Relaxed point defects in SnSSr3 (Pnma)

Each is one defect in a periodic cell, named by the atoms that it adds and removes. Nearby atoms may have rearranged, and its site needn't be the most stable one. Unless it was free, the lattice is the bulk crystal's, which may come from another functional.

One interstitial Sr atom (S12Sn12Sr37, charge +2), loosely relaxed in r2SCAN+rVV10:
61
Lattice="-8.25 0 7.6615 0 -11.1004 7.6615 8.25 11.1004 7.6615" pbc="T T T"
S -0.036 -0.046 3.866
Sr 0.102 -2.823 4.598
Sr 2.523 0.592 5.212
Sr 2.429 5.042 5.322
Sr -1.67 -6.285 6.206
Sr -1.581 0.553 6.283
Sr -3.804 -2.807 6.931
Sn 0.587 -8.384 7.499
Sn 0.645 2.765 7.521
S -4.148 -0.029 7.703
S 4.113 5.572 7.651
Sr 2.664 -2.75 7.804
Sn -0.555 -2.752 8.024
Sr -4.356 2.788 8.341
Sr 3.97 2.78 8.279
Sr 1.451 -5.521 9.139
Sr -6.727 -0.614 9.094
Sr 1.667 6.108 9.187
Sr 1.597 0.025 9.267
Sr -2.634 -4.995 10.113
Sr -2.631 -0.546 10.115
Sr 5.674 6.142 10.053
Sr 5.671 10.442 10.101
Sr -0.388 -8.42 10.738
Sr -0.419 2.895 10.723
Sn 3.54 -2.738 11.174
Sn -4.846 -2.782 11.43
Sn 3.541 8.283 11.438
S -0.109 -5.629 11.496
S -0.111 0.116 11.52
S 8.187 5.495 11.512
S -0.038 5.64 11.51
Sn 4.595 2.654 11.551
Sn -3.632 2.871 11.616
Sr 0.397 -2.759 11.747
Sn -3.54 -8.348 11.792
Sr 0.36 8.335 12.473
Sr -5.736 -6.135 12.881
Sr 2.521 4.905 12.939
Sr -5.746 -10.517 12.979
Sr 2.403 0.584 13.077
Sr -1.538 -6.276 13.911
Sr 6.597 0.544 13.931
Sr -1.53 0.768 13.918
Sr -1.613 5.074 13.909
Sr -2.862 -2.766 14.007
Sr 4.174 -2.742 14.505
Sn 0.054 -2.782 15.082
S -4.117 -5.321 15.245
S -4.086 -0.207 15.218
Sn 0.559 2.888 15.208
S 4.093 0.042 15.399
S 4.096 5.513 15.36
Sn -0.745 8.34 15.571
Sr 3.735 2.777 16.285
Sr 1.481 6.156 16.733
Sr 1.647 -0.622 16.894
Sr -2.577 -4.921 17.737
Sr -2.563 -0.557 17.745
Sr -0.384 2.73 18.374
S -0.042 -0.052 19.2

One interstitial Sr atom (S12Sn12Sr37, charge +1, atomic moments summing to 0.3 μB), relaxed in r2SCAN+rVV10:
61
Lattice="-8.25 0 7.6615 0 -11.1004 7.6615 8.25 11.1004 7.6615" pbc="T T T"
S -0.083 -0.049 3.867
Sr 0.086 -2.826 4.638
Sr 2.49 0.517 5.194
Sr 2.514 4.979 5.253
Sr -1.696 -6.32 6.184
Sr -1.617 0.58 6.284
Sr -3.797 -2.797 6.975
Sn 0.54 -8.405 7.543
Sn 0.632 2.782 7.489
S 4.108 5.562 7.627
S -4.131 -5.582 7.716
S -4.14 -0.023 7.746
Sr 2.836 -2.774 8.049
Sn -0.475 -2.732 8.018
Sr 3.955 2.757 8.255
Sr -4.395 2.786 8.403
Sr 1.351 -5.507 9.082
Sr -6.749 -0.641 9.099
Sr 1.541 0.003 9.197
Sr 1.651 6.108 9.151
Sr 5.668 6.125 10.038
Sr -2.584 -4.875 10.139
Sr 5.679 10.453 10.078
Sr -2.566 -0.667 10.173
Sr -0.397 2.874 10.716
Sr -0.399 -8.402 10.803
Sn -5.059 -2.813 11.197
Sn 3.607 -2.725 11.319
Sn 3.57 8.292 11.441
S -0.054 -5.605 11.546
S -0.002 0.13 11.549
Sn 4.633 2.724 11.509
S 8.156 5.496 11.506
S -0.004 5.598 11.502
Sn -3.584 2.774 11.664
Sn -3.553 -8.318 11.829
Sr 0.442 -2.738 12.029
Sr 0.331 8.338 12.344
Sr -5.765 -6.09 12.871
Sr 2.537 4.932 12.944
Sr -5.739 -10.51 13.004
Sr 2.506 0.669 13.01
Sr -3.005 -2.733 13.631
Sr -1.557 -6.221 13.941
Sr 6.6 0.534 13.884
Sr -1.516 0.704 13.908
Sr -1.599 5.055 13.881
Sr 4.297 -2.744 14.551
S -4.127 -0.205 15.201
Sn 0.586 2.868 15.184
S -4.185 -5.371 15.27
S 4.097 0.057 15.383
Sn -0.371 -2.788 15.471
Sn -0.727 8.335 15.479
Sr 3.76 2.795 16.312
Sr 1.476 6.181 16.73
Sr 1.635 -0.627 16.85
Sr -2.477 -0.624 17.644
Sr -2.496 -4.846 17.659
Sr -0.376 2.745 18.334
S -0.002 -0.004 19.181

S in place of one Sn atom (S13Sn11Sr36, charge +1, atomic moments summing to 0.2 μB), relaxed in r2SCAN+rVV10:
60
Lattice="-8.25 0 7.6615 0 -11.1004 7.6615 8.25 11.1004 7.6615" pbc="T T T"
S -0.025 -5.522 3.855
S -0.001 0.078 3.902
Sr 0.288 -2.739 4.678
Sr 2.565 0.615 5.24
Sr 2.578 4.952 5.226
Sr -1.634 -6.164 6.222
Sr -1.513 0.769 6.364
Sr -3.838 -2.777 6.88
S 0.952 2.748 7.201
Sn 0.601 -8.314 7.401
S 4.086 5.55 7.648
S -4.138 -5.567 7.698
S -4.129 -0.004 7.652
Sn -0.608 -2.72 7.896
Sr 3.795 2.768 8.363
Sr -4.427 2.781 8.464
Sr 1.586 -4.959 9.094
Sr -6.66 -0.612 9.121
Sr 1.744 -0.836 9.218
Sr 1.734 6.377 9.232
Sr -2.561 -4.936 10.124
Sr -2.573 -0.608 10.064
Sr 5.706 6.149 10.052
Sr 5.701 10.492 10.108
Sr -0.351 2.77 10.226
Sr -0.356 -8.321 10.53
Sn -4.779 -2.755 11.292
Sn 3.524 -2.815 11.348
S 0.028 0.085 11.398
S 0.018 5.451 11.404
Sn 3.51 8.345 11.354
S 0.006 -5.615 11.555
Sn 4.653 2.771 11.562
Sn -3.49 2.776 11.685
Sn -3.434 -8.328 11.757
Sr 0.292 -2.778 12.283
Sr 0.277 8.289 12.315
Sr -5.7 -10.509 12.92
Sr -5.701 -6.157 12.907
Sr 2.503 0.667 12.952
Sr 2.503 4.882 12.954
Sr -1.591 0.688 13.807
Sr -1.592 4.883 13.834
Sr 6.632 0.595 13.898
Sr -1.488 -6.336 14.03
Sr -3.773 -2.794 14.436
Sr 4.422 -2.758 14.521
Sn 0.593 2.766 15.244
S -4.122 -5.536 15.292
S -4.14 -0.021 15.296
S 4.109 0.026 15.354
Sn -0.579 -2.845 15.49
Sn -0.629 8.346 15.505
Sr 3.794 2.78 16.256
Sr 1.557 -0.582 16.757
Sr 1.551 6.182 16.765
Sr -2.565 -4.949 17.709
Sr -2.542 -0.605 17.712
Sr -0.356 2.776 18.417
S -0.025 -0.027 19.17

S in place of one Sr atom (S13Sn12Sr35, charge -2), relaxed in r2SCAN+rVV10:
60
Lattice="-8.25 0 7.6615 0 -11.1004 7.6615 8.25 11.1004 7.6615" pbc="T T T"
S 2.686 2.773 3.106
S -0.064 0.011 3.852
Sr 0.367 -2.733 4.612
Sr 2.533 0.709 5.212
Sr 2.53 4.816 5.222
Sr -1.593 -6.079 6.163
Sr -1.643 0.773 6.199
Sr -3.774 -2.69 6.839
Sn 0.447 -8.331 7.305
Sn 0.678 2.776 7.542
S -4.081 0.066 7.589
S 4.148 5.572 7.646
Sn -0.522 -2.905 7.83
Sr 3.936 2.754 8.362
Sr 1.605 -0.677 9.038
Sr 1.604 6.147 9.044
Sr 1.677 -5.338 9.096
Sr -6.564 -0.236 9.094
Sr -2.541 -4.92 10.04
Sr -2.518 -0.432 9.979
Sr 5.734 6.211 10.026
Sr 5.711 10.542 10.019
Sr -0.287 -8.332 10.558
Sr -0.075 2.766 10.761
Sn -4.683 -2.622 11.236
Sn 3.571 -2.892 11.278
Sn 3.527 8.328 11.28
S -8.214 -5.513 11.431
S 0.052 -0.054 11.444
Sn -3.542 -8.315 11.474
S -0.061 -5.587 11.512
S 0.032 5.585 11.458
Sn 4.689 2.784 11.616
Sn -3.207 2.766 11.948
Sr 0.327 -2.84 12.195
Sr 0.324 8.357 12.248
Sr 2.556 0.564 12.873
Sr 2.569 5.022 12.873
Sr -5.719 -10.375 12.971
Sr -5.732 -6.304 12.987
Sr 6.629 0.584 13.795
Sr -1.635 -6.288 13.881
Sr -1.571 0.43 13.869
Sr -1.543 5.062 13.892
Sr -3.876 -2.855 14.473
Sr 4.438 -2.782 14.481
Sn 0.571 2.747 15.028
S -4.098 -5.61 15.255
S -4.127 -0.07 15.306
S 4.113 -0.013 15.262
S 4.113 5.62 15.276
Sn -0.587 -2.78 15.437
Sn -0.558 8.42 15.471
Sr 3.863 2.806 15.959
Sr 1.624 -0.606 16.742
Sr 1.653 6.299 16.769
Sr -2.543 -5.135 17.66
Sr -2.526 -0.696 17.67
Sr -0.306 2.797 18.318
S 0.008 0.011 19.085

S in place of one Sr atom (S13Sn12Sr35, charge -4), loosely relaxed in r2SCAN+rVV10:
60
Lattice="-8.25 0 7.6615 0 -11.1004 7.6615 8.25 11.1004 7.6615" pbc="T T T"
S 2.225 2.774 2.857
S -0.136 0.04 3.857
Sr 0.378 -2.68 4.577
Sr 2.583 0.847 5.095
Sr 2.584 4.665 5.091
Sr -1.625 -5.978 6.141
Sr -1.641 0.802 6.222
Sr -3.801 -2.637 6.964
Sn 0.32 -8.318 7.154
S -4.126 -5.458 7.643
S -4.081 0.14 7.609
Sn 0.688 2.773 7.552
S 4.167 5.567 7.61
Sn -0.492 -2.947 7.815
Sr 4 2.74 8.268
Sr 1.603 -0.662 8.986
Sr 1.619 6.099 9.016
Sr 1.659 -5.609 9.092
Sr -6.593 0.066 9.1
Sr 5.729 6.2 10.001
Sr 5.696 10.476 10.019
Sr -2.549 -4.839 10.055
Sr -2.557 -0.214 10.079
Sr -0.567 -8.316 10.521
Sr -0.007 2.753 10.873
Sn 3.61 -2.903 11.225
Sn -4.679 -2.572 11.223
S -8.237 -5.461 11.426
S 0.109 -0.092 11.438
Sn 3.553 8.304 11.361
Sn -3.682 -8.318 11.48
S -0.118 -5.59 11.52
S 0.089 5.584 11.471
Sn 4.655 2.792 11.585
Sr 0.38 -2.866 12.169
Sn -2.956 2.753 12.181
Sr 0.317 8.332 12.24
Sr 2.584 0.541 12.876
Sr 2.602 5.043 12.899
Sr -5.761 -10.405 12.988
Sr -5.775 -6.264 12.995
Sr 6.599 0.528 13.757
Sr -1.602 -6.265 13.924
Sr -1.488 0.49 13.893
Sr -1.45 4.936 13.934
Sr 4.475 -2.826 14.411
Sr -3.875 -2.862 14.501
Sn 0.71 2.725 15.229
S -4.094 -5.634 15.251
S -4.119 -0.08 15.265
S 4.132 -0.064 15.261
Sn -0.548 -2.79 15.428
Sn -0.519 8.454 15.48
Sr 3.946 2.797 15.928
Sr 1.633 -0.557 16.739
Sr 1.65 6.255 16.774
Sr -2.505 -0.72 17.618
Sr -2.565 -5.334 17.737
Sr -0.27 2.802 18.443
S -0.006 -0.029 19.08

S in place of one Sr atom (S13Sn12Sr35, charge -1, atomic moments summing to 0.4 μB), relaxed in r2SCAN+rVV10:
60
Lattice="-8.25 0 7.6615 0 -11.1004 7.6615 8.25 11.1004 7.6615" pbc="T T T"
S 2.646 2.778 3.073
S -0.074 0.008 3.861
Sr 0.357 -2.733 4.622
Sr 2.525 0.719 5.221
Sr 2.523 4.812 5.225
Sr -1.578 -6 6.181
Sr -1.637 0.765 6.226
Sr -3.794 -2.683 6.858
Sn 0.509 -8.324 7.302
S -4.105 0.085 7.597
Sn 0.699 2.767 7.551
S 4.153 5.562 7.652
Sn -0.543 -2.916 7.831
Sr 3.951 2.752 8.398
Sr 1.592 -0.68 9.024
Sr 1.595 6.139 9.03
Sr 1.68 -5.245 9.127
Sr -6.562 -0.315 9.124
Sr -2.523 -0.441 9.979
Sr 5.748 6.227 10.02
Sr 5.7 10.522 10.031
Sr -2.553 -4.91 10.053
Sr -0.296 -8.328 10.629
Sr -0.102 2.763 10.754
Sn -4.698 -2.633 11.244
Sn 3.564 -2.884 11.272
Sn 3.529 8.323 11.291
Sn -3.547 -8.317 11.44
S -8.206 -5.517 11.431
S 0.052 -0.053 11.439
S -0.072 -5.577 11.523
S 0.035 5.577 11.45
Sn 4.78 2.786 11.681
Sn -3.233 2.76 11.9
Sr 0.323 -2.833 12.212
Sr 0.32 8.349 12.229
Sr -5.67 -10.453 12.908
Sr -5.678 -6.219 12.914
Sr 2.568 0.549 12.862
Sr 2.579 5.034 12.868
Sr 6.655 0.502 13.818
Sr -1.622 -6.279 13.913
Sr -1.576 0.417 13.865
Sr -1.55 5.071 13.879
Sr -3.875 -2.853 14.489
Sr 4.43 -2.789 14.48
Sn 0.546 2.748 14.998
S -4.123 -5.623 15.251
S -4.126 -0.062 15.313
S 4.118 -0.012 15.264
S 4.115 5.615 15.283
Sn -0.595 -2.786 15.445
Sn -0.563 8.445 15.458
Sr 3.784 2.805 15.947
Sr 1.616 -0.62 16.726
Sr 1.638 6.312 16.75
Sr -2.546 -5.131 17.65
Sr -2.51 -0.707 17.664
Sr -0.269 2.798 18.27
S 0.021 0.021 19.086

S in place of one Sr atom (S13Sn12Sr35, charge -3, atomic moments summing to 0.4 μB), relaxed in r2SCAN+rVV10:
60
Lattice="-8.25 0 7.6615 0 -11.1004 7.6615 8.25 11.1004 7.6615" pbc="T T T"
S 2.427 2.764 2.978
S -0.105 0.023 3.863
Sr 0.375 -2.704 4.604
Sr 2.56 0.774 5.143
Sr 2.558 4.741 5.141
Sr -1.622 -6.029 6.156
Sr -1.641 0.78 6.216
Sr -3.809 -2.669 6.902
Sn 0.373 -8.314 7.224
Sn 0.693 2.779 7.531
S -4.141 -5.476 7.633
S -4.077 0.099 7.601
S 4.16 5.562 7.612
Sn -0.52 -2.924 7.838
Sr 3.96 2.75 8.334
Sr 1.624 -0.688 9.019
Sr 1.619 6.134 9.024
Sr 1.677 -5.491 9.104
Sr -6.552 -0.048 9.132
Sr -2.549 -4.885 10.046
Sr -2.523 -0.371 10.02
Sr 5.732 6.202 10.002
Sr 5.7 10.504 10.03
Sr -0.43 -8.323 10.533
Sr -0.028 2.756 10.786
Sn -4.688 -2.61 11.224
Sn 3.597 -2.893 11.253
Sn 3.536 8.303 11.317
S -8.235 -5.482 11.437
S 0.092 -0.072 11.439
Sn -3.597 -8.325 11.497
S -0.092 -5.584 11.516
S 0.063 5.58 11.451
Sn 4.661 2.785 11.602
Sn -3.07 2.753 12.011
Sr 0.367 -2.853 12.188
Sr 0.316 8.339 12.245
Sr 2.566 0.561 12.888
Sr 2.579 5.024 12.887
Sr -5.743 -10.381 12.989
Sr -5.753 -6.287 12.983
Sr 6.61 0.559 13.789
Sr -1.626 -6.291 13.89
Sr -1.527 0.493 13.868
Sr -1.51 4.97 13.881
Sr 4.46 -2.804 14.447
Sr -3.852 -2.845 14.466
S -4.094 -5.606 15.242
Sn 0.639 2.749 15.166
S -4.116 -0.065 15.275
S 4.119 -0.038 15.272
Sn -0.56 -2.771 15.43
Sn -0.534 8.449 15.475
Sr 3.904 2.8 15.971
Sr 1.627 -0.576 16.755
Sr 1.636 6.274 16.77
Sr -2.514 -0.698 17.641
Sr -2.547 -5.206 17.681
Sr -0.296 2.799 18.41
S -0.004 -0.012 19.096

Sn in place of one S atom (S11Sn13Sr36, charge -2), loosely relaxed in r2SCAN+rVV10:
60
Lattice="-8.25 0 7.6615 0 -11.1004 7.6615 8.25 11.1004 7.6615" pbc="T T T"
Sn 0.002 0 3.826
S -0.009 -5.449 3.852
Sr 0.466 -2.796 4.991
Sr 2.67 0.701 5.235
Sr 2.5 4.86 5.29
Sr -1.621 -6.167 6.198
Sr -1.568 0.817 6.341
Sr -3.72 -2.746 6.751
Sn 0.664 -8.268 7.221
S -4.122 -0.002 7.658
S 4.145 0.031 7.703
Sn 0.658 2.917 7.657
S 4.126 5.548 7.66
Sn -0.66 -2.836 8.095
Sr -4.527 2.742 8.566
Sr 3.849 2.802 8.555
Sr -6.679 -0.819 8.973
Sr 1.625 -4.937 9.119
Sr 1.567 -0.583 9.061
Sr 1.579 6.153 9.085
Sr 5.753 6.234 10.03
Sr -2.58 -4.997 10.069
Sr -2.54 -0.636 10.07
Sr 5.583 10.396 10.082
Sr -0.466 -8.306 10.322
Sr -0.256 2.774 10.782
Sn 3.492 -2.763 11.236
Sn 3.427 8.226 11.296
Sn -3.651 -8.275 11.498
S 0.013 -5.656 11.466
Sn -4.596 -2.824 11.479
S -0.004 -0.02 11.495
S 0.001 5.548 11.491
Sn 4.761 2.759 11.744
Sn -3.425 2.869 11.684
Sr 0.215 -2.829 12.192
Sr 0.261 8.322 12.199
Sr -5.704 -10.468 12.907
Sr -5.668 -6.106 12.912
Sr 2.531 0.57 12.897
Sr 2.533 5.003 12.892
Sr -1.586 -6.158 13.865
Sr -1.589 0.591 13.887
Sr 6.686 0.58 13.918
Sr -1.575 4.943 13.897
Sr 4.405 -2.807 14.424
Sr -3.765 -2.785 14.639
Sn 0.571 2.75 15.168
S 4.108 -0.036 15.275
S 4.103 5.601 15.285
Sn -0.656 8.179 15.323
S -4.099 -5.604 15.356
Sn -0.568 -2.757 15.472
Sr 3.767 2.781 16
Sr 1.591 -0.596 16.753
Sr 1.589 6.155 16.775
Sr -2.529 -5.008 17.749
Sr -2.527 -0.575 17.742
Sr -0.211 2.825 18.449
S 0.007 0.015 19.145

Sn in place of one Sr atom (S12Sn13Sr35, charge +2), relaxed in r2SCAN+rVV10:
60
Lattice="-8.25 0 7.6615 0 -11.1004 7.6615 8.25 11.1004 7.6615" pbc="T T T"
S -0.004 -0.007 3.877
Sr 0.314 -2.776 4.701
Sr 2.523 0.526 5.302
Sr 2.518 5.045 5.3
Sr -1.547 -6.108 6.271
Sr -1.618 0.696 6.276
Sr -3.812 -2.783 6.782
Sn 0.747 -8.329 7.414
Sn 0.754 2.781 7.466
S -4.167 -0.045 7.614
S -4.119 -5.535 7.664
S 4.192 5.483 7.659
Sn -0.614 -2.79 7.885
Sn -4.83 2.789 8.403
Sr 3.881 2.779 8.682
Sr 1.629 -4.913 9.147
Sr -6.606 -0.638 9.149
Sr 1.596 -0.61 9.097
Sr 1.595 6.157 9.093
Sr -2.592 -0.625 9.992
Sr -2.548 -4.939 10.091
Sr 5.752 6.177 10.093
Sr 5.72 10.488 10.09
Sr -0.424 2.78 10.605
Sr -0.113 -8.332 10.753
Sn -3.929 2.784 11.08
Sn 3.487 -2.758 11.349
Sn 3.507 8.292 11.267
Sn -4.73 -2.748 11.365
Sn -3.432 -8.323 11.533
S -0.009 -5.559 11.52
S -8.206 -5.55 11.527
S -0.064 0.047 11.459
S -0.06 5.516 11.464
Sn 4.827 2.763 11.849
Sr 0.237 -2.768 12.249
Sr 0.318 8.324 12.26
Sr -5.645 -10.485 12.89
Sr -5.633 -6.171 12.902
Sr 2.537 0.584 12.918
Sr 2.544 4.951 12.903
Sr -1.608 -6.227 13.937
Sr 6.699 0.528 13.926
Sr -1.473 0.442 13.991
Sr -1.452 5.125 14.004
Sr -3.835 -2.764 14.538
Sr 4.4 -2.784 14.571
Sn 0.545 2.773 15.122
S -4.157 -5.535 15.303
S 4.141 0 15.333
S -4.065 0.065 15.332
Sn -0.594 -2.774 15.491
Sn -0.589 8.344 15.486
Sr 3.749 2.782 16.039
Sr 1.628 -0.637 16.787
Sr 1.63 6.222 16.798
Sr -2.606 -4.918 17.69
Sr -2.52 -0.621 17.767
Sr -0.281 2.784 18.356
S 0.036 0.015 19.175

Sn in place of one Sr atom (S12Sn13Sr35, charge -2), relaxed in r2SCAN+rVV10:
60
Lattice="-8.25 0 7.6615 0 -11.1004 7.6615 8.25 11.1004 7.6615" pbc="T T T"
S -0.282 -0.103 3.74
S 0.01 -5.428 3.838
Sr 0.626 -2.584 4.782
Sr 2.511 4.874 5.314
Sr -1.553 -6.1 6.214
Sr -1.525 0.632 6.233
Sr -3.844 -2.784 6.919
Sn 0.647 -8.263 7.522
S -4.087 0.005 7.658
Sn 0.41 2.958 7.657
S 4.088 5.542 7.712
Sn -0.609 -2.86 7.87
S 4.222 0.08 8.014
Sr -4.325 2.818 8.382
Sr 3.699 2.776 8.548
Sr 1.542 -0.533 8.889
Sr 1.638 -4.971 9.11
Sr 1.507 6.145 9.116
Sr -6.613 -0.558 9.252
Sr -2.424 -5.125 9.945
Sr -2.483 -0.667 10.069
Sr 5.702 6.219 10.107
Sr 5.562 10.428 10.08
Sr -0.113 -8.427 10.813
Sr -0.418 2.764 10.791
Sn -4.621 -3.009 11.041
Sn 3.527 -2.872 11.372
Sn 3.401 8.272 11.357
S 0.05 -5.589 11.497
S 0.045 -0.001 11.465
S -0.109 5.552 11.542
Sn -3.499 -8.333 11.647
Sn -3.716 2.552 11.66
Sn 4.764 2.813 11.745
Sr 0.292 -2.776 12.237
Sr 0.227 8.339 12.309
Sn -4.812 -0.195 12.536
Sr -5.677 -6.092 12.853
Sr 2.522 0.625 12.907
Sr 2.505 4.956 12.901
Sr -5.712 -10.469 12.98
Sr -1.638 -6.078 13.829
Sr -1.695 0.58 13.916
Sr -1.645 4.949 13.936
Sr 6.678 0.65 13.973
Sr -3.824 -2.596 14.44
Sr 4.388 -2.782 14.533
S -4.138 -5.445 15.246
Sn 0.57 2.794 15.155
S 4.069 0 15.313
S 4.109 5.518 15.267
Sn -0.607 -2.739 15.468
Sn -0.645 8.377 15.487
Sr 3.794 2.776 16.113
Sr 1.549 6.184 16.709
Sr 1.546 -0.593 16.787
Sr -2.506 -4.881 17.598
Sr -2.544 -0.624 17.91
Sr -0.303 2.841 18.393
S 0.016 0.057 19.215

Sn in place of one Sr atom (S12Sn13Sr35, charge -4), relaxed in r2SCAN+rVV10:
60
Lattice="-8.25 0 7.6615 0 -11.1004 7.6615 8.25 11.1004 7.6615" pbc="T T T"
S -0.316 -0.224 3.898
Sr 0.472 -2.756 4.816
Sr 2.537 4.735 5.191
Sr -1.605 -6.157 6.179
Sr -1.57 0.631 6.349
Sr -3.847 -2.774 6.985
Sn 0.547 -8.295 7.477
Sn 0.385 3.011 7.596
S 4.109 5.555 7.626
S -4.124 0 7.734
S 4.158 -0.042 7.77
Sn -0.651 -2.843 7.936
Sr 3.666 2.708 8.131
Sr -4.445 2.772 8.71
Sr 1.545 -0.586 8.998
Sr 1.534 6.144 9.014
Sr 1.558 -4.99 9.102
Sr -6.607 -0.556 9.403
Sr -2.46 -5.167 9.982
Sr 5.672 6.141 10.038
Sr 5.587 10.423 10.102
Sr -2.847 -0.488 10.348
Sr -0.032 2.798 10.775
Sr -0.141 -8.503 10.888
Sn -4.66 -3.212 11.278
Sn 3.479 -2.768 11.269
Sn 3.492 8.236 11.396
S 0.005 -5.613 11.503
S -0.06 -0.032 11.476
Sn 4.661 2.733 11.523
S 0.091 5.615 11.518
S 8.215 5.591 11.482
Sn -3.547 -8.442 11.654
Sn -5.339 1.515 11.774
Sn -3.004 3.166 11.769
Sr 0.24 -2.808 12.21
Sr 0.322 8.348 12.287
Sr -5.696 -6.213 12.902
Sr 2.498 0.533 12.903
Sr 2.597 4.969 12.879
Sr -5.752 -10.472 13.06
Sr -1.71 -6.113 13.834
Sr -1.707 0.753 13.838
Sr 6.673 0.586 13.914
Sr -1.478 5.002 13.944
Sr 4.432 -2.817 14.418
Sr -3.88 -2.724 14.46
Sn 0.671 2.748 15.187
S -4.181 -5.537 15.348
S 4.103 -0.053 15.288
S 4.129 5.488 15.274
Sn -0.614 -2.7 15.442
Sn -0.586 8.345 15.473
Sr 3.855 2.725 16.127
Sr 1.577 -0.591 16.769
Sr 1.613 6.131 16.774
Sr -2.467 -4.995 17.705
Sr -2.557 -0.602 17.74
Sr -0.321 2.788 18.368
S 0.008 0.022 19.169

Sn in place of one Sr atom (S12Sn13Sr35, charge -1, atomic moments summing to 0.4 μB), relaxed in r2SCAN+rVV10:
60
Lattice="-8.25 0 7.6615 0 -11.1004 7.6615 8.25 11.1004 7.6615" pbc="T T T"
S -0.243 -0.083 3.721
S 0.023 -5.447 3.844
Sr 0.527 -2.625 4.754
Sr 2.512 4.824 5.313
Sr -1.557 -6.121 6.23
Sr -1.506 0.642 6.211
Sr -3.815 -2.777 6.864
Sn 0.664 -8.278 7.499
S -4.084 0.003 7.628
Sn 0.42 2.943 7.685
S 4.089 5.524 7.7
Sn -0.606 -2.844 7.87
S 4.248 0.068 7.991
Sr -4.324 2.8 8.382
Sr 3.719 2.768 8.561
Sr 1.545 -0.518 8.902
Sr 1.627 -4.957 9.109
Sr 1.515 6.141 9.116
Sr -6.639 -0.546 9.172
Sr -2.445 -5.057 9.985
Sr -2.48 -0.622 10.023
Sr 5.698 6.19 10.107
Sr 5.588 10.416 10.059
Sr -0.176 -8.41 10.75
Sr -0.412 2.759 10.827
Sn -4.61 -2.876 11.139
Sn 3.42 8.274 11.333
Sn 3.534 -2.888 11.359
S 0.05 -5.595 11.495
S 0.035 -0.014 11.475
S -0.105 5.553 11.547
Sn -3.497 -8.287 11.644
Sn -3.707 2.441 11.688
Sn 4.77 2.808 11.753
Sr 0.323 -2.786 12.239
Sr 0.26 8.338 12.328
Sn -5.088 -0.086 12.518
Sr -5.688 -10.461 12.938
Sr -5.701 -6.133 12.907
Sr 2.523 0.629 12.916
Sr 2.513 4.956 12.917
Sr -1.626 -6.084 13.842
Sr -1.66 0.561 13.939
Sr 6.679 0.652 13.953
Sr -1.607 4.983 13.974
Sr 4.386 -2.793 14.529
Sr -3.88 -2.615 14.491
Sn 0.582 2.786 15.142
S -4.132 -5.463 15.277
S 4.083 -0.003 15.308
S 4.115 5.545 15.3
Sn -0.617 -2.743 15.452
Sn -0.639 8.342 15.498
Sr 3.803 2.78 16.112
Sr 1.572 6.193 16.734
Sr 1.558 -0.606 16.777
Sr -2.473 -4.841 17.591
Sr -2.535 -0.638 17.911
Sr -0.297 2.828 18.375
S 0.027 0.045 19.206

Sn in place of one Sr atom (S12Sn13Sr35, charge -3, atomic moments summing to 0.4 μB), relaxed in r2SCAN+rVV10:
60
Lattice="-8.25 0 7.6615 0 -11.1004 7.6615 8.25 11.1004 7.6615" pbc="T T T"
S -0.292 -0.185 3.85
Sr 0.443 -2.741 4.78
Sr 2.5 4.749 5.229
Sr -1.589 -6.158 6.204
Sr -1.523 0.627 6.313
Sr -3.797 -2.784 6.978
Sn 0.585 -8.316 7.402
S -4.087 -0.02 7.688
S 4.146 -0.008 7.706
Sn 0.407 2.973 7.678
S 4.096 5.543 7.659
Sn -0.603 -2.869 7.918
Sr 3.699 2.727 8.292
Sr -4.386 2.763 8.509
Sr 1.545 -0.584 8.998
Sr 1.576 -5.044 9.123
Sr 1.527 6.135 9.056
Sr -6.618 -0.594 9.322
Sr -2.486 -5.077 10.014
Sr 5.674 6.151 10.06
Sr 5.594 10.388 10.091
Sr -2.829 -0.38 10.349
Sr -0.277 -8.467 10.717
Sr -0.025 2.773 10.864
Sn -4.673 -3.071 11.287
Sn 3.498 -2.804 11.269
Sn -5.477 1.756 11.443
Sn 3.475 8.242 11.409
S -0.026 -5.624 11.505
S -0.023 -0.054 11.496
S 8.219 5.594 11.486
Sn 4.679 2.738 11.586
S 0.061 5.595 11.552
Sn -3.576 -8.404 11.67
Sn -3.037 3.041 11.851
Sr 0.245 -2.825 12.204
Sr 0.294 8.335 12.31
Sr -5.711 -6.168 12.91
Sr 2.527 0.518 12.913
Sr 2.59 4.979 12.915
Sr -5.745 -10.514 13.018
Sr -1.666 -6.114 13.859
Sr 6.664 0.579 13.909
Sr -1.596 0.651 13.935
Sr -1.508 4.998 13.977
Sr 4.411 -2.828 14.437
Sr -3.889 -2.731 14.488
Sn 0.669 2.761 15.188
S -4.152 -5.536 15.343
S 4.104 -0.058 15.305
S 4.138 5.496 15.307
Sn -0.613 -2.726 15.452
Sn -0.616 8.32 15.486
Sr 3.844 2.728 16.133
Sr 1.581 -0.618 16.782
Sr 1.612 6.147 16.78
Sr -2.48 -5.031 17.73
Sr -2.57 -0.617 17.719
Sr -0.301 2.783 18.391
S -0.012 -0.001 19.16
